Relaxed structures from a DFT study of the etch step (*Ge)SiF3 + F(g) → *Ge• + SiF4(g) (F• breaking the last Si-Ge back bond, from the Si side; once the site has reacted with 2 F2; Ge in place of two of the site's Si neighbours) on Si(100)-(2×1), with one F on each dimer atom

They can include metastable forms and reference structures, such as a clean host or a free molecule. Learned potentials proposed many of the starting structures, and made any amorphous part.

A slab (F12Ge2H16Si54), relaxed in r2SCAN+rVV10 with the first 32 atoms held:
84
Lattice="10.8715 0 0 0 10.8715 0 0 0 25" pbc="T T F"
H 0.806 0.806 6.004
H 6.24 0.804 6
H 1.912 1.912 6.004
H 7.35 1.914 6
H 3.523 3.523 6.004
H 8.957 3.522 6
H 4.63 4.63 6.004
H 10.068 4.632 6
H 0.804 6.24 6
H 6.241 6.241 6.004
H 1.914 7.35 6
H 7.348 7.348 6.004
H 3.522 8.957 6
H 8.959 8.959 6.004
H 4.632 10.068 6
H 10.066 10.066 6.004
Si 0 0 6.927
Si 5.436 0 6.927
Si 2.718 2.718 6.927
Si 8.154 2.718 6.927
Si 0 5.436 6.927
Si 5.436 5.436 6.927
Si 2.718 8.154 6.927
Si 8.154 8.154 6.927
Si 4.077 1.359 8.286
Si 9.513 1.359 8.286
Si 1.359 4.077 8.286
Si 6.795 4.077 8.286
Si 4.077 6.795 8.286
Si 9.513 6.795 8.286
Si 1.359 9.513 8.286
Si 6.795 9.513 8.286
Si 8.133 0.022 9.648
Si 5.46 2.701 9.644
Si 10.859 2.736 9.638
Si 2.698 5.457 9.645
Si 0.02 8.138 9.643
Si 5.424 8.155 9.646
Si 2.74 10.848 9.616
Si 8.153 5.428 9.662
Si 1.345 1.317 10.906
Si 4.067 4.067 10.932
Si 9.499 9.5 10.936
Si 6.738 6.759 10.997
Si 4.094 9.534 11.024
Si 6.804 1.376 11.078
Si 9.538 4.094 11.057
Si 1.388 6.825 11.068
Si 2.746 2.641 12.203
Si 8.136 8.142 12.267
Si 10.86 10.864 12.266
Si 5.352 5.387 12.355
Si 2.735 8.232 12.426
Si 5.435 10.866 12.445
Si 8.178 2.755 12.45
Si 0.005 5.492 12.451
Ge 1.318 3.862 13.645
Si 9.557 1.309 13.72
Si 4.002 1.374 13.724
Si 6.772 4.148 13.748
Si 9.465 6.872 13.738
Si 6.892 9.51 13.721
Si 1.3 9.574 13.733
Ge 4.142 6.874 13.799
F 2.71 4.454 14.687
Si 10.363 8.679 14.935
Si 8.68 10.389 14.932
Si 2.218 0.466 14.978
Si 0.46 2.12 15.007
Si 5.478 2.662 15.019
Si 7.682 5.962 14.956
Si 6.041 7.738 14.956
F 1.195 6.222 15.463
F 6.509 1.593 15.618
Si 2.757 6.485 15.678
F 2.722 8.002 16.182
F 4.796 3.36 16.263
F 2.653 0.094 16.467
F 0.068 2.577 16.485
F 8.067 5.554 16.454
F 5.662 8.092 16.469
F 10.667 8.368 16.472
F 8.372 10.703 16.468
F 3.294 5.663 16.898

A slab (F9Ge2H16Si53), relaxed in r2SCAN+rVV10 with the first 32 atoms held:
80
Lattice="10.8715 0 0 0 10.8715 0 0 0 25" pbc="T T F"
H 0.806 0.806 6.004
H 6.24 0.804 6
H 1.912 1.912 6.004
H 7.35 1.914 6
H 3.523 3.523 6.004
H 8.957 3.522 6
H 4.63 4.63 6.004
H 10.068 4.632 6
H 0.804 6.24 6
H 6.241 6.241 6.004
H 1.914 7.35 6
H 7.348 7.348 6.004
H 3.522 8.957 6
H 8.959 8.959 6.004
H 4.632 10.068 6
H 10.066 10.066 6.004
Si 0 0 6.927
Si 5.436 0 6.927
Si 2.718 2.718 6.927
Si 8.154 2.718 6.927
Si 0 5.436 6.927
Si 5.436 5.436 6.927
Si 2.718 8.154 6.927
Si 8.154 8.154 6.927
Si 4.077 1.359 8.286
Si 9.513 1.359 8.286
Si 1.359 4.077 8.286
Si 6.795 4.077 8.286
Si 4.077 6.795 8.286
Si 9.513 6.795 8.286
Si 1.359 9.513 8.286
Si 6.795 9.513 8.286
Si 8.133 0.02 9.647
Si 5.461 2.694 9.646
Si 10.863 2.733 9.64
Si 8.163 5.422 9.636
Si 2.697 5.455 9.645
Si 0.012 8.143 9.643
Si 5.419 8.159 9.643
Si 2.736 10.855 9.636
Si 1.366 1.358 10.939
Si 4.08 4.075 10.929
Si 9.504 9.513 10.945
Si 9.509 4.073 11.037
Si 6.776 6.774 10.951
Si 4.078 9.506 11.046
Si 6.797 1.356 11.084
Si 1.354 6.803 11.061
Si 10.868 0.011 12.265
Si 2.748 2.708 12.258
Si 5.418 5.409 12.291
Si 8.128 8.156 12.265
Si 10.818 5.471 12.42
Si 2.694 8.187 12.443
Si 8.177 2.73 12.454
Si 5.425 10.845 12.455
Si 9.594 1.33 13.741
Si 4.009 1.378 13.721
Ge 1.347 4.008 13.694
Si 6.774 4.141 13.728
Ge 4.176 6.827 13.737
Si 9.438 6.865 13.727
Si 6.852 9.463 13.747
Si 1.292 9.579 13.73
F 2.531 5.132 14.506
Si 10.368 8.658 14.923
Si 8.678 10.38 14.94
Si 2.221 0.481 14.963
Si 0.516 2.191 15.022
Si 5.418 2.732 15.013
Si 7.674 5.933 14.963
Si 6.001 7.663 15.018
F 6.392 1.747 15.808
F 4.597 3.551 16.099
F 2.654 0.064 16.447
F 8.1 5.501 16.445
F 10.758 8.261 16.426
F 0.09 2.561 16.516
F 5.613 8.077 16.51
F 8.345 10.707 16.469

A slab (F9Ge2H16Si53, net moment 1 μB), relaxed in r2SCAN+rVV10 with the first 32 atoms held:
80
Lattice="10.8715 0 0 0 10.8715 0 0 0 25" pbc="T T F"
H 0.806 0.806 6.004
H 6.24 0.804 6
H 1.912 1.912 6.004
H 7.35 1.914 6
H 3.523 3.523 6.004
H 8.957 3.522 6
H 4.63 4.63 6.004
H 10.068 4.632 6
H 0.804 6.24 6
H 6.241 6.241 6.004
H 1.914 7.35 6
H 7.348 7.348 6.004
H 3.522 8.957 6
H 8.959 8.959 6.004
H 4.632 10.068 6
H 10.066 10.066 6.004
Si 0 0 6.927
Si 5.436 0 6.927
Si 2.718 2.718 6.927
Si 8.154 2.718 6.927
Si 0 5.436 6.927
Si 5.436 5.436 6.927
Si 2.718 8.154 6.927
Si 8.154 8.154 6.927
Si 4.077 1.359 8.286
Si 9.513 1.359 8.286
Si 1.359 4.077 8.286
Si 6.795 4.077 8.286
Si 4.077 6.795 8.286
Si 9.513 6.795 8.286
Si 1.359 9.513 8.286
Si 6.795 9.513 8.286
Si 8.133 0.02 9.647
Si 5.46 2.695 9.645
Si 10.864 2.733 9.64
Si 8.162 5.422 9.638
Si 2.698 5.455 9.644
Si 0.015 8.139 9.642
Si 5.42 8.16 9.644
Si 2.735 10.859 9.639
Si 1.369 1.365 10.948
Si 4.085 4.079 10.929
Si 9.507 9.513 10.939
Si 9.508 4.072 11.036
Si 6.779 6.777 10.955
Si 4.077 9.51 11.046
Si 6.793 1.355 11.082
Si 1.359 6.802 11.062
Si 10.87 0.006 12.264
Si 2.757 2.721 12.27
Si 5.416 5.411 12.296
Si 8.132 8.159 12.266
Si 10.819 5.469 12.418
Si 2.706 8.179 12.441
Si 8.175 2.725 12.45
Si 5.424 10.847 12.457
Si 9.563 1.296 13.736
Si 4.007 1.378 13.73
Ge 1.303 3.973 13.703
Si 6.776 4.139 13.723
Ge 4.163 6.814 13.749
Si 9.44 6.861 13.725
Si 6.848 9.461 13.75
Si 1.297 9.567 13.723
F 2.352 4.995 14.72
Si 10.371 8.651 14.922
Si 8.665 10.36 14.944
Si 2.211 0.469 14.963
Si 0.471 2.149 15.013
Si 5.431 2.724 15.018
Si 7.671 5.934 14.959
Si 5.989 7.664 15.003
F 6.417 1.729 15.787
F 4.633 3.537 16.123
F 2.639 0.057 16.45
F 8.091 5.508 16.445
F 10.76 8.261 16.425
F 0.07 2.539 16.509
F 5.62 8.069 16.504
F 8.35 10.694 16.475
